Relaxed structures: Pm-3m ErMg(110) on I222 Ag2BaSnS4(100)

6 cells of ErMg(110) on 2 of Ag2BaSnS4(100), with [001] along [010]; the film is strained by +1.7% and −4.6% in the plane and +1.9% along its normal. The learned potential PET-MAD placed the film on the substrate, for up to three pairs of terminations. DFT then relaxed up to 6 Å on each side of the interface, with the rest of the substrate held and the rest of the film rigid, and the same atoms of each slab alone.

The interface (28 Ag, 14 Ba, 30 Er, 30 Mg, 56 S and 14 Sn atoms), relaxed in r2SCAN+rVV10:
172
Lattice="7.1502 0 0 0 16.1786 0 0 0 50.4" pbc="T T F"
S 4.952 1.542 7.215
S 2.196 6.558 7.209
S 4.952 9.632 7.215
S 2.196 14.647 7.209
Sn 3.574 0.003 8.398
Sn 3.574 8.092 8.398
Ag 6.948 1.439 8.707
Ag 0.205 6.648 8.709
Ag 6.948 9.528 8.707
Ag 0.205 14.737 8.709
Ba 3.572 4.049 8.768
Ba 3.572 12.138 8.768
S 2.067 1.328 9.832
S 5.077 6.768 9.834
S 2.067 9.417 9.832
S 5.077 14.857 9.834
S 5.689 2.674 10.725
S 1.454 5.421 10.729
S 5.689 10.764 10.725
S 1.454 13.51 10.729
Ag 3.514 1.654 11.969
Sn 7.149 4.045 12.023
Ag 3.631 6.452 11.967
Ag 3.514 9.743 11.969
Sn 7.149 12.134 12.023
Ag 3.631 14.541 11.967
Ba 0 0.001 12.127
Ba 0 8.091 12.127
S 1.391 2.666 13.428
S 5.759 5.423 13.428
S 1.391 10.755 13.428
S 5.759 13.513 13.428
S 4.966 1.379 14.07
S 2.184 6.71 14.07
S 4.966 9.468 14.07
S 2.184 14.8 14.07
Sn 3.575 0 15.46
Ag 0 2.521 15.46
Ba 3.575 4.045 15.46
Ag 0 5.568 15.46
Sn 3.575 8.089 15.46
Ag 0 10.611 15.46
Ba 3.575 12.134 15.46
Ag 0 13.657 15.46
S 2.184 1.379 16.851
S 4.966 6.71 16.851
S 2.184 9.468 16.851
S 4.966 14.8 16.851
S 5.759 2.666 17.492
S 1.391 5.423 17.492
S 5.759 10.755 17.492
S 1.391 13.513 17.492
Ba 0 0 18.883
Ag 3.575 1.523 18.883
Sn 0 4.045 18.883
Ag 3.575 6.566 18.883
Ba 0 8.089 18.883
Ag 3.575 9.613 18.883
Sn 0 12.134 18.883
Ag 3.575 14.655 18.883
S 1.391 2.666 20.273
S 5.759 5.423 20.273
S 1.391 10.755 20.273
S 5.759 13.513 20.273
S 4.966 1.379 20.915
S 2.184 6.71 20.915
S 4.966 9.468 20.915
S 2.184 14.8 20.915
Sn 3.575 0 22.305
Ag 0 2.521 22.305
Ba 3.575 4.045 22.305
Ag 0 5.568 22.305
Sn 3.575 8.089 22.305
Ag 0 10.611 22.305
Ba 3.575 12.134 22.305
Ag 0 13.657 22.305
S 2.184 1.379 23.696
S 4.966 6.71 23.696
S 2.184 9.468 23.696
S 4.966 14.8 23.696
S 5.759 2.666 24.337
S 1.391 5.423 24.337
S 5.759 10.755 24.337
S 1.391 13.513 24.337
Sn 7.122 4.082 25.707
Ag 3.677 14.182 25.735
Ba 6.979 16.146 25.682
Ag 3.476 10.165 25.775
Sn 7.117 12.153 25.759
Ag 3.123 0.752 25.864
Ba 0.217 8.218 25.879
Ag 4.132 7.47 25.996
Ba 3.518 4.117 26.592
S 6.035 5.634 27.139
S 1.426 10.91 27.204
S 5.865 13.605 27.2
S 0.981 2.51 27.318
S 2.366 6.754 27.539
S 2.123 15.085 27.539
S 4.75 1.332 27.675
S 5.023 9.776 27.715
Ba 3.529 12.625 28.792
Ag 0.149 4.95 29.348
Sn 3.112 0.336 29.377
Er 6.336 2.255 29.486
Ag 7.114 12.286 29.591
Ag 1.142 9.806 29.712
S 4.313 4.477 29.907
Sn 3.944 9.379 29.944
Ag 2.069 2.991 29.966
Er 2.499 6.563 30.023
S 0 7.465 30.061
S 6.993 16.089 30.449
Er 5.73 5.99 31.687
Mg 0.232 14.014 31.762
Er 1.927 0.625 32.088
Mg 3.918 3.297 32.118
Er 5.781 11.069 32.054
Er 2.127 11.285 32.055
Mg 0.584 3.62 32.162
Mg 0.602 8.439 32.256
Mg 5.635 0.7 32.392
Mg 3.831 8.406 32.494
S 4.063 12.967 32.767
Mg 0.493 5.968 34.43
Mg 3.867 5.957 34.437
Er 2.167 14.007 34.552
Er 5.801 3.326 34.667
Mg 0.356 11.36 34.749
Er 5.745 14.036 34.662
Mg 0.362 0.532 34.796
Mg 3.924 0.551 34.769
Er 5.792 8.603 34.847
Mg 3.99 11.261 34.771
Er 2.172 3.221 34.872
Er 2.133 8.739 34.909
Er 2.172 0.598 37.427
Er 5.747 0.598 37.427
Mg 0.384 3.294 37.427
Mg 3.959 3.294 37.427
Er 2.172 5.991 37.427
Er 5.747 5.991 37.427
Mg 0.384 8.687 37.427
Mg 3.959 8.687 37.427
Er 2.172 11.384 37.427
Er 5.747 11.384 37.427
Mg 0.384 14.08 37.427
Mg 3.959 14.08 37.427
Mg 0.384 0.606 40.104
Mg 3.959 0.606 40.104
Mg 0.384 5.999 40.104
Mg 3.959 5.999 40.104
Mg 0.384 11.392 40.104
Mg 3.959 11.392 40.104
Er 2.165 3.299 40.232
Er 5.74 3.299 40.232
Er 2.165 8.691 40.232
Er 5.74 8.691 40.232
Er 2.165 14.084 40.232
Er 5.74 14.084 40.232
Er 2.172 0.591 42.775
Er 5.747 0.591 42.775
Er 2.172 5.984 42.775
Er 5.747 5.984 42.775
Er 2.172 11.377 42.775
Er 5.747 11.377 42.775
Mg 0.382 3.288 43.006
Mg 3.957 3.288 43.006
Mg 0.382 8.681 43.006
Mg 3.957 8.681 43.006
Mg 0.382 14.074 43.006
Mg 3.957 14.074 43.006

The strained slab of Pm-3m ErMg(110) alone (30 Er and 30 Mg atoms), relaxed in r2SCAN+rVV10:
60
Lattice="7.1502 0 0 0 16.1786 0 0 0 25.6" pbc="T T F"
Mg 0.394 3.512 7.237
Mg 3.97 3.512 7.237
Mg 0.394 8.905 7.237
Mg 3.97 8.905 7.237
Mg 0.394 14.298 7.237
Mg 3.97 14.297 7.237
Er 2.182 0.816 7.643
Er 5.757 0.816 7.643
Er 2.182 6.208 7.643
Er 5.757 6.208 7.643
Er 2.182 11.601 7.643
Er 5.757 11.601 7.643
Er 2.182 3.514 9.974
Er 5.757 3.514 9.974
Er 2.182 8.907 9.974
Er 5.757 8.907 9.974
Er 2.182 14.3 9.974
Er 5.757 14.3 9.974
Mg 0.394 0.818 10.216
Mg 3.97 0.818 10.216
Mg 0.394 6.211 10.216
Mg 3.97 6.211 10.216
Mg 0.394 11.604 10.216
Mg 3.97 11.604 10.216
Er 2.182 0.816 12.802
Er 5.757 0.816 12.802
Mg 0.395 3.513 12.802
Mg 3.97 3.513 12.802
Er 2.182 6.209 12.802
Er 5.757 6.209 12.802
Mg 0.395 8.905 12.802
Mg 3.97 8.905 12.802
Er 2.182 11.602 12.802
Er 5.757 11.602 12.802
Mg 0.395 14.298 12.802
Mg 3.97 14.298 12.802
Mg 0.395 0.824 15.479
Mg 3.97 0.824 15.479
Mg 0.395 6.217 15.479
Mg 3.97 6.217 15.479
Mg 0.395 11.61 15.479
Mg 3.97 11.61 15.479
Er 2.175 3.517 15.607
Er 5.751 3.517 15.607
Er 2.175 8.91 15.607
Er 5.751 8.91 15.607
Er 2.175 14.302 15.607
Er 5.751 14.302 15.607
Er 2.182 0.809 18.15
Er 5.757 0.809 18.15
Er 2.182 6.202 18.15
Er 5.757 6.202 18.15
Er 2.182 11.595 18.15
Er 5.757 11.595 18.15
Mg 0.393 3.506 18.381
Mg 3.968 3.506 18.381
Mg 0.393 8.899 18.381
Mg 3.968 8.899 18.381
Mg 0.393 14.292 18.381
Mg 3.968 14.292 18.381
